Relaxed structures from a DFT study of these cases:
- methoxo(methyl)bis(methylcyclopentadienyl)hafnium adsorbed on a full inhibitor layer of acetic acid (bound by AcOH → C2H3O2* + ½ H2; 6.7 per nm²) on bare Cu(111)
- the reaction [C2H3O2]* + Hf(MeCp)2Me(OMe) → Me* + [C2H3O2]Hf(MeCp)2(OMe)* (Hf(MeCp)2Me(OMe) = methoxo(methyl)bis(methylcyclopentadienyl)hafnium) at a full inhibitor layer of acetic acid (bound by AcOH → C2H3O2* + ½ H2; 6.7 per nm²) on bare Cu(111)
- the reaction Hf(MeCp)2Me(OMe) → Hf(MeCp)2(OMe)* + Me* (Hf(MeCp)2Me(OMe) = methoxo(methyl)bis(methylcyclopentadienyl)hafnium) at a full inhibitor layer of acetic acid (bound by AcOH → C2H3O2* + ½ H2; 6.7 per nm²) on bare Cu(111)
- methoxo(methyl)bis(methylcyclopentadienyl)hafnium adsorbed on a full inhibitor layer of acetic acid (bound by AcOH → C2H3O2* + ½ H2; 6.7 per nm²), less one molecule per cell, on bare Cu(111)
- the reaction [C2H3O2]* + Hf(MeCp)2Me(OMe) → Me* + [C2H3O2]Hf(MeCp)2(OMe)* (Hf(MeCp)2Me(OMe) = methoxo(methyl)bis(methylcyclopentadienyl)hafnium) at a full inhibitor layer of acetic acid (bound by AcOH → C2H3O2* + ½ H2; 6.7 per nm²), less one molecule per cell, on bare Cu(111)
- the reaction Hf(MeCp)2Me(OMe) → Hf(MeCp)2(OMe)* + Me* (Hf(MeCp)2Me(OMe) = methoxo(methyl)bis(methylcyclopentadienyl)hafnium) at a full inhibitor layer of acetic acid (bound by AcOH → C2H3O2* + ½ H2; 6.7 per nm²), less one molecule per cell, on bare Cu(111)

They can include metastable forms and reference structures, such as a clean host or a free molecule. Learned potentials proposed many of the starting structures, and made any amorphous part.

A slab (C34Cu108H50HfO21), relaxed in r2SCAN+rVV10 with the first 54 atoms held:
214
Lattice="13.0813 0 0 -6.5407 11.3288 0 0 0 30" pbc="T T F"
Cu 2.907 0 6
Cu 7.267 0 6
Cu 11.628 0 6
Cu 0.727 1.259 6
Cu 5.087 1.259 6
Cu 9.448 1.259 6
Cu -1.454 2.518 6
Cu 2.907 2.518 6
Cu 7.267 2.518 6
Cu 0.727 3.776 6
Cu 5.087 3.776 6
Cu 9.448 3.776 6
Cu -1.454 5.035 6
Cu 2.907 5.035 6
Cu 7.267 5.035 6
Cu -3.634 6.294 6
Cu 0.727 6.294 6
Cu 5.087 6.294 6
Cu -1.454 7.553 6
Cu 2.907 7.553 6
Cu 7.267 7.553 6
Cu -3.634 8.811 6
Cu 0.727 8.811 6
Cu 5.087 8.811 6
Cu -5.814 10.07 6
Cu -1.453 10.07 6
Cu 2.907 10.07 6
Cu 1.454 0 8.056
Cu 5.814 0 8.056
Cu 10.174 0 8.056
Cu -0.727 1.259 8.056
Cu 3.634 1.259 8.056
Cu 7.994 1.259 8.056
Cu 1.454 2.518 8.056
Cu 5.814 2.518 8.056
Cu 10.174 2.518 8.056
Cu -0.727 3.776 8.056
Cu 3.634 3.776 8.056
Cu 7.994 3.776 8.056
Cu -2.907 5.035 8.056
Cu 1.454 5.035 8.056
Cu 5.814 5.035 8.056
Cu -0.727 6.294 8.056
Cu 3.634 6.294 8.056
Cu 7.994 6.294 8.056
Cu -2.907 7.553 8.056
Cu 1.454 7.553 8.056
Cu 5.814 7.553 8.056
Cu -5.087 8.811 8.056
Cu -0.727 8.811 8.056
Cu 3.634 8.811 8.056
Cu -2.907 10.07 8.056
Cu 1.454 10.07 8.056
Cu 5.814 10.07 8.056
Cu 2.194 1.235 10.063
Cu 6.531 1.249 10.138
Cu 10.879 1.216 10.089
Cu 0.002 2.495 10.065
Cu 4.351 2.514 10.122
Cu 8.714 2.503 10.137
Cu 10.89 3.748 10.051
Cu 2.167 3.771 10.123
Cu 6.525 3.764 10.132
Cu -0.014 5.02 10.116
Cu 4.323 5.04 10.14
Cu 8.686 5.003 10.085
Cu -2.176 6.29 10.068
Cu 6.502 6.267 10.141
Cu 0.006 7.539 10.133
Cu 8.708 7.514 10.074
Cu -2.171 8.802 10.074
Cu 6.522 8.775 10.125
Cu -4.378 10.042 10.053
Cu 0.013 10.067 10.145
Cu -2.155 11.327 10.067
Cu 6.529 11.3 10.098
Cu 2.174 6.297 10.15
Cu 4.348 7.546 10.184
Cu 2.161 8.803 10.159
Cu 4.354 10.043 10.16
Cu 2.175 11.316 10.158
Cu 11.636 2.488 12.022
Cu -3.647 8.756 12.036
Cu -3.617 11.26 12.011
Cu 0.771 1.208 12.056
Cu 2.867 2.479 12.13
Cu 0.64 3.726 12.134
Cu 5.044 3.768 12.12
Cu 9.493 3.785 12.144
Cu -1.514 4.998 12.105
Cu 9.457 6.249 12.072
Cu -1.518 7.531 12.104
Cu 7.305 7.503 12.127
Cu -5.765 10.049 12.098
Cu -1.467 10.077 12.1
Cu 7.263 0.004 12.203
Cu 11.671 0.017 12.157
Cu 5.056 1.272 12.163
Cu 9.486 1.28 12.177
Cu 7.284 2.519 12.151
Cu 2.821 4.992 12.195
Cu 7.278 5.002 12.17
Cu 0.65 6.255 12.155
Cu 5.059 6.286 12.224
Cu 2.868 7.552 12.199
Cu 0.657 8.799 12.214
Cu 5.147 8.806 12.233
Cu 2.916 10.071 12.184
O -2.658 10.419 13.77
O 1.754 1.654 13.86
C -2.612 4.71 13.852
O 4.958 3.853 14.028
O 8.055 7.334 13.989
O -5.603 10.079 14.04
O 7.188 0.209 14.149
O 11.834 0.456 14.097
O 4.587 1.176 14.133
O 9.876 1.537 14.114
O 7.306 2.447 14.086
O 0.161 3.195 14.104
O 2.458 4.872 14.143
O 7.601 5.148 14.137
O 0.551 6.042 14.11
O -1.754 7.684 14.052
O 2.829 7.756 14.138
O 0.162 8.85 14.137
O 2.97 9.991 14.132
H 9.786 3.942 14.239
H -1.61 4.478 14.233
O 5.054 6.089 14.19
O 5.569 8.904 14.174
H -2.897 5.682 14.257
C 4.091 0.106 14.527
C 0.972 2.363 14.574
C 7.893 6.257 14.633
C 10.847 0.975 14.683
C 7.227 1.346 14.685
C 4.996 4.93 14.672
C 1.501 5.468 14.701
C -0.828 8.285 14.664
C 2.922 8.874 14.707
C 6.562 9.488 14.672
H -3.851 10.847 15.987
C -2.848 11.273 15.963
C 1.064 2.18 16.061
C 8.078 6.342 16.127
C 10.853 0.974 16.186
C 7.115 1.405 16.189
C 5.032 4.769 16.17
C 1.474 5.492 16.205
C -0.902 8.3 16.169
C 2.946 8.868 16.213
C 6.704 9.475 16.174
H 0.922 1.127 16.297
H 6.073 1.635 16.425
H 2.072 2.456 16.374
H 6.033 4.411 16.422
H 8.895 7.024 16.367
H 7.659 9.013 16.422
H -2.168 10.57 16.445
H 3.726 0.898 16.485
H 11.349 1.882 16.531
H 4.321 3.997 16.468
H 8.263 5.353 16.546
H 1.669 6.514 16.529
H -0.344 7.433 16.524
H -1.932 8.213 16.514
H 6.731 10.5 16.544
H 11.403 0.118 16.567
H 7.386 0.45 16.638
H 9.834 0.974 16.567
H 7.733 2.213 16.583
H 0.334 2.793 16.584
H 2.232 4.839 16.629
H 0.485 5.198 16.556
H 7.155 6.736 16.556
H 3.486 7.991 16.57
H 1.912 8.816 16.565
H 5.886 8.932 16.644
H -0.428 9.197 16.567
H 3.394 9.78 16.597
H 4.827 5.707 16.685
H 9.611 3.561 16.793
H -1.858 5.685 16.782
C 10.213 3.89 17.627
C -1.964 4.99 17.604
H -3.867 9.161 18.238
H 6.968 7.791 18.544
H 6.423 4.637 18.613
C -1.288 5.051 18.842
H -0.449 7.024 18.791
C 10.361 3.243 18.879
H 0.736 5.732 18.981
O -3.299 7.357 19.031
C -3.361 8.743 19.118
H 9.839 2.355 19.198
H 5.426 7.306 19.235
H -2.353 9.172 19.16
Hf 9.385 5.49 19.297
C -0.268 6.058 19.264
C 7.01 4.917 19.475
C 6.48 7.469 19.467
C -1.787 3.987 19.65
C 7.097 6.23 20.03
H -3.912 9.064 20.011
H 7.79 2.963 20.213
H 6.548 8.293 20.178
C 7.709 4.03 20.34
H -0.28 6.199 20.346
H -1.443 3.745 20.646
C 7.896 6.147 21.187
C 8.298 4.796 21.378
H 8.186 6.986 21.804
H 8.88 4.415 22.204

A slab (C20Cu108H30O20), relaxed in r2SCAN+rVV10 with the first 54 atoms held:
178
Lattice="13.0813 0 0 -6.5407 11.3288 0 0 0 25" pbc="T T F"
Cu 2.907 0 6
Cu 7.267 0 6
Cu 11.628 0 6
Cu 0.727 1.259 6
Cu 5.087 1.259 6
Cu 9.448 1.259 6
Cu -1.454 2.518 6
Cu 2.907 2.518 6
Cu 7.267 2.518 6
Cu 0.727 3.776 6
Cu 5.087 3.776 6
Cu 9.448 3.776 6
Cu -1.454 5.035 6
Cu 2.907 5.035 6
Cu 7.267 5.035 6
Cu -3.634 6.294 6
Cu 0.727 6.294 6
Cu 5.087 6.294 6
Cu -1.454 7.553 6
Cu 2.907 7.553 6
Cu 7.267 7.553 6
Cu -3.634 8.811 6
Cu 0.727 8.811 6
Cu 5.087 8.811 6
Cu -5.814 10.07 6
Cu -1.453 10.07 6
Cu 2.907 10.07 6
Cu 1.454 0 8.056
Cu 5.814 0 8.056
Cu 10.174 0 8.056
Cu -0.727 1.259 8.056
Cu 3.634 1.259 8.056
Cu 7.994 1.259 8.056
Cu 1.454 2.518 8.056
Cu 5.814 2.518 8.056
Cu 10.174 2.518 8.056
Cu -0.727 3.776 8.056
Cu 3.634 3.776 8.056
Cu 7.994 3.776 8.056
Cu -2.907 5.035 8.056
Cu 1.454 5.035 8.056
Cu 5.814 5.035 8.056
Cu -0.727 6.294 8.056
Cu 3.634 6.294 8.056
Cu 7.994 6.294 8.056
Cu -2.907 7.553 8.056
Cu 1.454 7.553 8.056
Cu 5.814 7.553 8.056
Cu -5.087 8.811 8.056
Cu -0.727 8.811 8.056
Cu 3.634 8.811 8.056
Cu -2.907 10.07 8.056
Cu 1.454 10.07 8.056
Cu 5.814 10.07 8.056
Cu 8.69 5 10.046
Cu 2.191 1.235 10.07
Cu 6.526 1.242 10.136
Cu 10.897 1.209 10.09
Cu -0.011 2.499 10.094
Cu 4.345 2.516 10.133
Cu 8.7 2.488 10.085
Cu 10.889 3.746 10.057
Cu 2.169 3.769 10.136
Cu 6.517 3.763 10.123
Cu 0.024 5.02 10.095
Cu 4.328 5.036 10.147
Cu -2.179 6.295 10.055
Cu 6.511 6.283 10.134
Cu 0.01 7.537 10.144
Cu 8.691 7.531 10.071
Cu -2.17 8.8 10.077
Cu 6.529 8.776 10.14
Cu -4.376 10.048 10.063
Cu -2.159 11.325 10.073
Cu 2.17 11.306 10.136
Cu 6.532 11.298 10.109
Cu 2.183 6.296 10.162
Cu 4.348 7.547 10.181
Cu 2.157 8.793 10.163
Cu 4.357 10.042 10.156
Cu 0.011 10.058 10.157
Cu -1.485 5.011 12.021
Cu 9.46 6.23 12.004
Cu -3.644 8.744 12.042
Cu -3.613 11.257 12.034
Cu 0.757 1.212 12.063
Cu 9.455 1.25 12.104
Cu 2.867 2.487 12.142
Cu 7.292 2.515 12.13
Cu 11.596 2.517 12.079
Cu 9.458 3.78 12.059
Cu 7.276 5.011 12.116
Cu -1.527 7.496 12.113
Cu -5.754 10.055 12.125
Cu -1.469 10.059 12.108
Cu 7.263 0.002 12.213
Cu 11.679 0.006 12.184
Cu 5.059 1.266 12.153
Cu 0.623 3.736 12.169
Cu 5.068 3.761 12.152
Cu 2.849 4.992 12.207
Cu 0.674 6.249 12.172
Cu 5.093 6.28 12.2
Cu 7.322 7.515 12.203
Cu 2.886 7.555 12.216
Cu 0.649 8.788 12.249
Cu 5.15 8.81 12.22
Cu 2.909 10.075 12.16
O 1.832 1.687 13.826
O 10.368 2.099 13.795
O 8.453 5.173 13.8
O -2.636 10.43 13.788
O 4.657 1.177 14.116
O 7.494 2.493 14.066
O 5.114 3.856 14.083
O 0.638 6.042 14.119
O 5.329 6.087 14.133
O -1.757 7.583 14.053
O 5.556 8.916 14.137
O 2.961 10.045 14.096
O -5.607 10.075 14.075
O 7.257 0.266 14.163
O 11.801 0.438 14.189
O 0.242 3.22 14.157
O 2.579 4.926 14.162
O 7.98 7.326 14.151
O 2.891 7.805 14.155
O 0.109 8.829 14.176
C 4.183 0.105 14.538
C 8.396 6.216 14.544
C 11.006 1.313 14.583
C 1.043 2.356 14.58
C 7.326 1.409 14.685
C 5.221 4.956 14.68
C 1.601 5.494 14.717
C -0.852 8.199 14.688
C 2.966 8.939 14.699
C 6.556 9.454 14.679
C 8.925 6.067 15.938
H -3.075 6.219 15.874
C 10.727 1.467 16.047
C 1.123 2.059 16.047
C -2.605 11.264 16.005
H 9.788 0.947 16.249
H 1.061 0.98 16.192
C 7.153 1.515 16.178
C 5.277 4.911 16.184
C 1.557 5.509 16.221
C -0.958 8.155 16.189
C 3.036 8.987 16.2
C 6.652 9.358 16.177
H -3.498 10.659 16.157
H 10.596 2.518 16.299
H 8.742 5.059 16.309
H 6.124 1.839 16.351
H 2.099 2.39 16.405
H -1.751 10.736 16.432
H 3.845 0.902 16.493
H 6.311 4.723 16.482
H -0.719 7.141 16.514
H -1.983 8.368 16.493
H 6.152 8.457 16.525
H -5.386 9.363 16.49
H 3.621 9.847 16.52
H 11.514 1.014 16.646
H 7.814 2.278 16.586
H 0.34 2.574 16.597
H 4.668 4.088 16.554
H 2.376 4.936 16.647
H 0.6 5.107 16.557
H 4.953 5.859 16.61
H 1.625 6.544 16.556
H 8.5 6.819 16.6
H 3.466 8.068 16.592
H 2.019 9.1 16.582
H 6.15 10.226 16.613
H 7.316 0.555 16.666
H -0.269 8.855 16.657

A slab (C34Cu108H50HfO21, net moment 0.9 μB), relaxed in r2SCAN+rVV10 with the first 54 atoms held:
214
Lattice="13.0813 0 0 -6.5407 11.3288 0 0 0 30" pbc="T T F"
Cu 2.907 0 6
Cu 7.267 0 6
Cu 11.628 0 6
Cu 0.727 1.259 6
Cu 5.087 1.259 6
Cu 9.448 1.259 6
Cu -1.454 2.518 6
Cu 2.907 2.518 6
Cu 7.267 2.518 6
Cu 0.727 3.776 6
Cu 5.087 3.776 6
Cu 9.448 3.776 6
Cu -1.454 5.035 6
Cu 2.907 5.035 6
Cu 7.267 5.035 6
Cu -3.634 6.294 6
Cu 0.727 6.294 6
Cu 5.087 6.294 6
Cu -1.454 7.553 6
Cu 2.907 7.553 6
Cu 7.267 7.553 6
Cu -3.634 8.811 6
Cu 0.727 8.811 6
Cu 5.087 8.811 6
Cu -5.814 10.07 6
Cu -1.453 10.07 6
Cu 2.907 10.07 6
Cu 1.454 0 8.056
Cu 5.814 0 8.056
Cu 10.174 0 8.056
Cu -0.727 1.259 8.056
Cu 3.634 1.259 8.056
Cu 7.994 1.259 8.056
Cu 1.454 2.518 8.056
Cu 5.814 2.518 8.056
Cu 10.174 2.518 8.056
Cu -0.727 3.776 8.056
Cu 3.634 3.776 8.056
Cu 7.994 3.776 8.056
Cu -2.907 5.035 8.056
Cu 1.454 5.035 8.056
Cu 5.814 5.035 8.056
Cu -0.727 6.294 8.056
Cu 3.634 6.294 8.056
Cu 7.994 6.294 8.056
Cu -2.907 7.553 8.056
Cu 1.454 7.553 8.056
Cu 5.814 7.553 8.056
Cu -5.087 8.811 8.056
Cu -0.727 8.811 8.056
Cu 3.634 8.811 8.056
Cu -2.907 10.07 8.056
Cu 1.454 10.07 8.056
Cu 5.814 10.07 8.056
Cu 4.386 -0.001 10.068
Cu 2.194 1.236 10.064
Cu 6.53 1.25 10.135
Cu 10.88 1.216 10.088
Cu 0.002 2.496 10.066
Cu 4.35 2.515 10.125
Cu 8.715 2.504 10.134
Cu 10.89 3.749 10.052
Cu 2.167 3.772 10.125
Cu 6.524 3.765 10.131
Cu -0.014 5.02 10.117
Cu 4.322 5.04 10.142
Cu 8.686 5.003 10.085
Cu -2.176 6.29 10.068
Cu 6.502 6.269 10.14
Cu 0.006 7.54 10.133
Cu 8.709 7.516 10.075
Cu -2.173 8.803 10.074
Cu 6.523 8.775 10.125
Cu -4.378 10.042 10.054
Cu 0.012 10.066 10.145
Cu 6.529 11.3 10.099
Cu 2.174 6.297 10.151
Cu 4.347 7.546 10.183
Cu 2.16 8.803 10.159
Cu 4.355 10.044 10.158
Cu 2.174 11.317 10.155
Cu 11.636 2.49 12.022
Cu -3.647 8.757 12.042
Cu -3.617 11.261 12.014
Cu 0.769 1.208 12.055
Cu 2.866 2.48 12.135
Cu 7.284 2.52 12.143
Cu 0.64 3.727 12.136
Cu 5.043 3.769 12.126
Cu 9.493 3.786 12.148
Cu -1.514 4.998 12.107
Cu 9.457 6.251 12.073
Cu -1.518 7.532 12.1
Cu 7.304 7.504 12.131
Cu -5.765 10.051 12.099
Cu -1.466 10.076 12.101
Cu 7.263 0.004 12.2
Cu 11.672 0.016 12.162
Cu 5.057 1.272 12.163
Cu 9.486 1.278 12.171
Cu 2.823 4.994 12.199
Cu 7.275 5.004 12.163
Cu 0.65 6.256 12.156
Cu 5.059 6.287 12.224
Cu 2.867 7.553 12.201
Cu 0.657 8.8 12.218
Cu 5.146 8.807 12.228
Cu 2.916 10.072 12.179
O 1.773 1.659 13.848
O -2.665 10.425 13.76
C -2.6 4.699 13.855
O 4.964 3.858 14.034
O 8.078 7.33 13.978
O -1.756 7.686 14.041
O -5.602 10.076 14.039
O 7.196 0.212 14.143
O 11.839 0.461 14.101
O 4.596 1.175 14.13
O 9.884 1.548 14.094
O 7.31 2.449 14.071
O 0.176 3.192 14.101
O 2.46 4.878 14.142
O 7.609 5.148 14.113
O 0.55 6.041 14.107
O 2.831 7.764 14.138
O 0.157 8.853 14.138
O 2.976 9.998 14.121
H 9.784 3.945 14.244
H -1.603 4.45 14.239
O 5.061 6.094 14.184
O 5.571 8.899 14.16
H -2.867 5.677 14.258
C 4.099 0.105 14.525
C 0.987 2.359 14.569
C 7.925 6.247 14.62
C 10.859 1.006 14.677
C 7.236 1.351 14.676
C 5.005 4.938 14.675
C 1.5 5.47 14.701
C -0.831 8.28 14.662
C 2.932 8.883 14.703
C 6.567 9.473 14.668
H -3.818 10.827 16.002
C -2.82 11.263 15.964
C 1.075 2.161 16.052
C 8.155 6.297 16.104
C 10.87 1.073 16.178
C 7.135 1.42 16.178
C 5.042 4.79 16.174
C 1.471 5.492 16.204
C -0.907 8.275 16.165
C 2.977 8.889 16.207
C 6.712 9.43 16.166
H 0.93 1.104 16.272
H 8.966 6.985 16.343
H 6.099 1.666 16.421
H 2.082 2.43 16.373
H 6.045 4.446 16.437
H 7.681 8.99 16.403
H -2.127 10.562 16.43
H 3.757 0.883 16.491
H 11.25 2.052 16.475
H 4.338 4.015 16.479
H 8.373 5.303 16.488
H 1.673 6.513 16.529
H -0.375 7.387 16.509
H -1.939 8.208 16.509
H 11.514 0.307 16.603
H 7.397 0.466 16.633
H 9.856 0.977 16.561
H 7.766 2.223 16.559
H 0.344 2.767 16.581
H 2.225 4.834 16.628
H 0.48 5.207 16.559
H 7.243 6.66 16.58
H 3.499 8.002 16.566
H 1.949 8.869 16.577
H 5.913 8.852 16.625
H -0.411 9.152 16.58
H 3.458 9.793 16.574
H 6.708 10.446 16.564
H 4.827 5.731 16.678
H -1.87 5.652 16.977
H 9.593 3.54 17.2
C -1.925 4.997 17.835
C 10.255 3.905 17.969
H -3.773 9.19 18.196
H 7.128 7.837 18.571
H 6.595 4.681 18.756
H -0.379 7.105 18.839
C -1.19 5.13 19.033
H 0.834 5.836 19.023
H 5.537 7.346 19.139
O -3.224 7.452 19.138
C -3.32 8.838 19.131
C 10.468 3.329 19.245
H -2.327 9.295 19.212
C -0.159 6.165 19.344
C 6.562 7.547 19.459
H 9.959 2.467 19.645
C 7.115 5.012 19.644
Hf 9.494 5.603 19.58
C -1.642 4.112 19.923
H -3.935 9.205 19.964
C 7.15 6.351 20.133
H 6.545 8.405 20.131
H -0.113 6.36 20.417
H 7.859 3.109 20.536
C 7.76 4.18 20.601
H -1.252 3.931 20.914
C 7.87 6.34 21.344
C 8.266 5.004 21.635
H 8.108 7.213 21.936
H 8.801 4.676 22.513

A slab (C20Cu108H30O20), relaxed in r2SCAN+rVV10 with the first 54 atoms held:
178
Lattice="13.0813 0 0 -6.5407 11.3288 0 0 0 25" pbc="T T F"
Cu 2.907 0 6
Cu 7.267 0 6
Cu 11.628 0 6
Cu 0.727 1.259 6
Cu 5.087 1.259 6
Cu 9.448 1.259 6
Cu -1.454 2.518 6
Cu 2.907 2.518 6
Cu 7.267 2.518 6
Cu 0.727 3.776 6
Cu 5.087 3.776 6
Cu 9.448 3.776 6
Cu -1.454 5.035 6
Cu 2.907 5.035 6
Cu 7.267 5.035 6
Cu -3.634 6.294 6
Cu 0.727 6.294 6
Cu 5.087 6.294 6
Cu -1.454 7.553 6
Cu 2.907 7.553 6
Cu 7.267 7.553 6
Cu -3.634 8.811 6
Cu 0.727 8.811 6
Cu 5.087 8.811 6
Cu -5.814 10.07 6
Cu -1.453 10.07 6
Cu 2.907 10.07 6
Cu 1.454 0 8.056
Cu 5.814 0 8.056
Cu 10.174 0 8.056
Cu -0.727 1.259 8.056
Cu 3.634 1.259 8.056
Cu 7.994 1.259 8.056
Cu 1.454 2.518 8.056
Cu 5.814 2.518 8.056
Cu 10.174 2.518 8.056
Cu -0.727 3.776 8.056
Cu 3.634 3.776 8.056
Cu 7.994 3.776 8.056
Cu -2.907 5.035 8.056
Cu 1.454 5.035 8.056
Cu 5.814 5.035 8.056
Cu -0.727 6.294 8.056
Cu 3.634 6.294 8.056
Cu 7.994 6.294 8.056
Cu -2.907 7.553 8.056
Cu 1.454 7.553 8.056
Cu 5.814 7.553 8.056
Cu -5.087 8.811 8.056
Cu -0.727 8.811 8.056
Cu 3.634 8.811 8.056
Cu -2.907 10.07 8.056
Cu 1.454 10.07 8.056
Cu 5.814 10.07 8.056
Cu 6.514 1.241 10.068
Cu 10.907 1.237 10.13
Cu 4.342 2.49 10.142
Cu 8.736 2.505 10.079
Cu 2.162 3.736 10.087
Cu 6.542 3.745 10.078
Cu 10.893 3.76 10.139
Cu -0.019 5.001 10.122
Cu 4.362 5.015 10.077
Cu 8.694 5.006 10.09
Cu -2.184 6.275 10.072
Cu 2.16 6.288 10.092
Cu 6.518 6.284 10.123
Cu -0.006 7.537 10.054
Cu 4.349 7.54 10.139
Cu 8.693 7.561 10.083
Cu -2.209 8.806 10.129
Cu 2.197 8.799 10.082
Cu -0.024 10.048 10.055
Cu -2.203 11.313 10.125
Cu 2.193 11.311 10.088
Cu 2.169 1.246 10.158
Cu 0.006 2.49 10.156
Cu 6.531 8.795 10.15
Cu -4.385 10.051 10.166
Cu 4.364 10.066 10.158
Cu 6.537 11.313 10.196
Cu 2.9 5.029 12.018
Cu 9.436 6.266 12.009
Cu 0.725 8.812 12.024
Cu 0.707 11.281 12.022
Cu 9.433 1.251 12.111
Cu 7.279 2.441 12.053
Cu -1.456 2.521 12.137
Cu 5.118 3.746 12.095
Cu 7.246 4.983 12.124
Cu 0.709 6.294 12.103
Cu -1.444 7.537 12.067
Cu -1.425 10.037 12.141
Cu -3.618 11.296 12.15
Cu 11.585 0.004 12.248
Cu 0.758 1.249 12.249
Cu 5.113 1.24 12.173
Cu 2.939 2.549 12.203
Cu 0.73 3.794 12.165
Cu 9.41 3.8 12.162
Cu -1.515 5.029 12.175
Cu 5.017 6.272 12.164
Cu 2.846 7.519 12.16
Cu 7.266 7.473 12.163
Cu -3.621 8.75 12.199
Cu 5.056 8.783 12.158
Cu 7.246 10.013 12.232
Cu 2.858 10.056 12.155
O 8.363 1.697 13.806
O 6.16 4.16 13.836
O -0.322 7.155 13.757
O 1.125 4.278 14.05
O 2.318 9.869 14.042
O -0.923 10.178 14.035
O 5.479 1.094 14.112
O 11.6 2.509 14.059
O 3.101 3.212 14.113
O 4.877 5.964 14.142
O 7.715 6.93 14.055
O 2.505 7.63 14.101
O -3.446 8.097 14.091
O 5.102 8.776 14.093
O -3.627 11.296 14.082
O 11.37 0.284 14.215
O 1.053 1.205 14.218
O 9.034 3.803 14.156
O -1.617 5.381 14.16
O 7.117 9.743 14.191
C -0.899 6.32 14.55
C 8.595 2.709 14.564
C 2.166 3.877 14.642
C 5.561 5.019 14.579
C 8.76 7.366 14.628
C 2.397 8.759 14.646
C -0.959 11.286 14.646
C 1.995 0.539 14.724
C 11.508 1.435 14.71
C 6.1 9.217 14.716
C 8.272 2.503 16.012
H 9.424 5.917 15.991
C -0.651 6.541 16.009
C 8.986 6.918 16.046
H 7.189 2.399 16.088
C 2.305 4.28 16.085
C 5.725 4.847 16.059
H 2.603 5.333 16.096
C 2.311 8.813 16.147
C -0.817 11.224 16.143
C 2.071 0.442 16.224
C 11.579 1.586 16.207
H 0.426 6.504 16.176
C 6.058 9.094 16.216
H 5.413 3.84 16.338
H 6.784 4.945 16.297
H -0.99 7.545 16.271
H 8.714 1.566 16.351
H 1.257 8.875 16.427
H 0.248 11.17 16.38
H -0.453 1.742 16.461
H 11.035 2.478 16.514
H 5.638 8.126 16.486
H 2.813 9.709 16.511
H -1.298 10.325 16.525
H -3.831 10.939 16.512
H 1.077 0.317 16.648
H 5.303 0.785 16.61
H 2.498 1.369 16.614
H 8.614 3.336 16.623
H 3.066 3.693 16.591
H 1.344 4.19 16.591
H 5.147 5.589 16.603
H -1.156 5.792 16.614
H 8.041 6.854 16.58
H -3.407 7.584 16.561
H 2.746 7.92 16.592
H 5.391 9.869 16.6
H 11.205 0.705 16.725
H 7.046 9.225 16.652
